Relaxed surfaces of Sc6TeO12 (R-3)

Miller indices refer to the conventional cell with roughly a = 9.3 Å, c = 8.7 Å. A slab's termination, or an adsorbate's site, needn't be the most stable one. Unless it was free, the lattice is the bulk crystal's, which may come from another functional.

A (10-11) slab (24 O, 12 Sc and 2 Te atoms), relaxed in r2SCAN:
38
Lattice="6.0841 0 0 -0.9521 6.0091 0 0 0 25.7779" pbc="T T F"
O 2.724 1.341 7.549
O 5.232 2.838 7.458
Sc 0.853 2.117 7.853
O -0.399 5.959 8.197
Sc 1.665 5.622 8.44
O 2.006 3.656 8.687
Sc 3.89 2.527 8.782
O 4.208 0.37 9.527
O 0.292 1.852 9.87
Te 5.063 5.978 9.998
O 4.76 4.117 10.155
O 0.855 5.598 10.445
Sc 1.303 3.436 10.82
O 3.002 2.334 10.935
O 5.456 0.139 11.802
Sc 3.269 0.526 11.859
Sc 4.177 3.601 12.194
O 0.124 3.079 12.439
O 2.348 4.476 12.374
O 4.056 1.816 13.339
O 1.831 0.418 13.404
Sc 0.002 1.294 13.584
Sc 0.91 4.369 13.919
O 4.808 4.755 13.976
O 1.178 2.561 14.843
Sc 2.877 1.458 14.958
O 2.372 5.305 15.333
O 5.504 0.777 15.623
Te 4.249 4.925 15.78
O 3.888 3.042 15.908
O -0.028 4.524 16.251
Sc 0.29 2.367 16.996
O 2.173 1.238 17.09
Sc 1.563 5.281 17.338
O 3.627 4.944 17.581
Sc 3.327 2.777 17.925
O 1.456 3.553 18.229
O 5.032 2.057 18.32

A (0001) slab (72 O, 36 Sc and 6 Te atoms), relaxed in r2SCAN with the first 38 atoms held:
114
Lattice="9.2529 0 0 4.6265 8.0133 0 0 0 31.5171" pbc="T T F"
O 4.02 1.164 13.273
O 6.235 2.9 13.273
O 3.624 3.95 13.273
O 10.029 1.749 13.756
O 5.753 6.467 13.756
O 11.977 7.811 13.756
Sc 2.147 0.274 14.07
Sc 7.942 1.722 14.07
Sc 3.79 6.017 14.07
Te 4.626 2.671 14.303
Sc 10.564 3.62 14.536
Sc 7.106 5.068 14.536
Sc 10.089 7.338 14.536
O 8.477 3.593 14.849
O 11.156 5.544 14.849
O 8.127 6.889 14.849
O 5.629 1.393 15.333
O 3.018 2.442 15.333
O 5.233 4.178 15.333
O 1.608 0.229 16.184
O 8.251 1.279 16.184
O 4.02 6.506 16.184
O 10.379 3.796 16.668
O 7.35 5.14 16.668
O 10.029 7.091 16.668
Sc 8.417 3.346 16.981
Sc 11.4 5.616 16.981
Sc 7.942 7.064 16.981
Te 0 0 17.214
Sc 5.937 0.949 17.447
Sc 2.48 2.397 17.447
Sc 5.463 4.667 17.447
O 3.85 0.922 17.761
O 6.529 2.873 17.761
O 3.5 4.218 17.761
O 9.859 1.507 18.244
O 5.629 6.735 18.244
O 12.271 7.784 18.244
O 1.682 0.359 7.569
O 8.101 1.277 7.569
O 4.096 6.377 7.569
O 10.367 3.855 7.929
O 7.408 5.121 7.929
O 9.984 7.05 7.929
Sc 8.424 3.367 8.315
Sc 11.378 5.612 8.315
Sc 7.957 7.048 8.315
Te 0 0 8.431
Sc 6.039 0.861 8.75
Sc 2.353 2.353 8.75
Sc 5.487 4.8 8.75
O 3.894 0.992 8.972
O 6.447 2.876 8.972
O 3.539 4.145 8.972
O 9.785 1.534 9.557
O 5.689 6.785 9.557
O 12.285 7.707 9.557
O 8.595 3.851 10.369
O 10.873 5.518 10.369
O 8.29 6.657 10.369
O 5.768 1.097 10.832
O 2.692 2.47 10.832
O 5.419 4.447 10.832
Sc 3.789 0.707 11.131
Sc 6.746 2.928 11.131
Sc 3.344 4.378 11.131
Te 9.253 5.342 11.406
Sc 10.07 1.984 11.633
Sc 5.936 6.314 11.633
Sc 11.753 7.729 11.633
O 1.919 0.214 11.946
O 8.108 1.555 11.946
O 3.852 6.244 11.946
O 10.223 4.046 12.427
O 7.645 5.15 12.427
O 9.891 6.83 12.427
O 8.615 3.854 19.09
O 10.861 5.534 19.09
O 8.283 6.639 19.09
O 5.771 1.116 19.571
O 2.707 2.457 19.571
O 5.401 4.44 19.571
Sc 3.81 0.687 19.884
Sc 6.753 2.956 19.884
Sc 3.317 4.37 19.884
Te 9.253 5.342 20.111
Sc 10.09 1.964 20.386
Sc 5.909 6.306 20.386
Sc 11.759 7.756 20.386
O 1.934 0.201 20.685
O 8.111 1.574 20.685
O 3.834 6.237 20.685
O 10.216 4.027 21.148
O 7.633 5.166 21.148
O 9.91 6.833 21.148
O 4.094 1.137 21.96
O 6.221 2.978 21.96
O 3.564 3.899 21.96
O 9.986 1.679 22.545
O 5.714 6.539 22.545
O 12.059 7.808 22.545
Sc 2.274 0.319 22.767
Sc 7.84 1.81 22.767
Sc 3.765 5.885 22.767
Te 4.626 2.671 23.086
Sc 10.549 3.636 23.202
Sc 7.128 5.073 23.202
Sc 10.082 7.317 23.202
O 8.522 3.634 23.588
O 11.098 5.563 23.588
O 8.139 6.829 23.588
O 5.778 1.394 23.948
O 2.945 2.312 23.948
O 5.157 4.307 23.948
